Relaxed crystal structures

V2O5 (P-62m), relaxed in r2SCAN+rVV10:
{"group": "P-62m", "cell": {"a": 5.771, "c": 3.619}, "sites": [["V", "2c", "1/3", "2/3", 0], ["O", "3f", 0.3959, 0, 0], ["O", "2d", "1/3", "2/3", 0.5]]}

V2O5 (F-43m), relaxed in r2SCAN+rVV10:
{"group": "F-43m", "cell": {"a": 9.086}, "sites": [["V", "16e", 0.1186, 0.1186, 0.1186], ["O", "16e", 0.9062, 0.9062, 0.9062], ["O", "24g", 0.0545, 0.25, 0.25]]}

V2O5 (Cmcm), relaxed in r2SCAN+rVV10:
{"group": "Cmcm", "cell": {"a": 3.508, "b": 9.191, "c": 9.999}, "sites": [["V", "8f", 0, 0.1359, 0.5864], ["O", "4c", 0, 0.7904, 0.25], ["O", "8f", 0, 0.036, 0.1195], ["O", "8f", 0, 0.327, 0.0423]]}

V2O5 (I-42d), relaxed in r2SCAN+rVV10:
{"group": "I-42d", "cell": {"a": 6.26, "c": 9.464}, "sites": [["V", "8d", 0.0511, 0.25, 0.125], ["O", "4a", 0, 0, 0], ["O", "16e", 0.2049, 0.3668, 0.0151]]}

V2O5 (C2), relaxed in r2SCAN+rVV10:
{"group": "I2", "cell": {"a": 7.055, "b": 5.738, "c": 9.401, "beta": 103.47}, "sites": [["V", "4c", 0.8023, 0.258, 0.2377], ["V", "2a", 0, 0.8962, 0], ["V", "2b", 0.5, 0.0695, 0], ["O", "4c", 0.7986, 0.0319, 0.0941], ["O", "4c", 0.7907, 0.5182, 0.1517], ["O", "4c", 0.0073, 0.2839, 0.3597], ["O", "4c", 0.1277, 0.7316, 0.1202], ["O", "4c", 0.4979, 0.2457, 0.1356]]}

V2O5 (C2/m), relaxed in r2SCAN+rVV10:
{"group": "C2/m", "cell": {"a": 17.709, "b": 3.589, "c": 6.21, "beta": 126.46}, "sites": [["V", "4i", 0.3235, 0, 0.0274], ["V", "4i", 0.8977, 0, 0.768], ["O", "4i", 0.788, 0, 0.9541], ["O", "4i", 0.3828, 0, 0.8628], ["O", "4i", 0.9917, 0, 0.78], ["O", "4i", 0.8104, 0, 0.4552], ["O", "4i", 0.4061, 0, 0.3299]]}
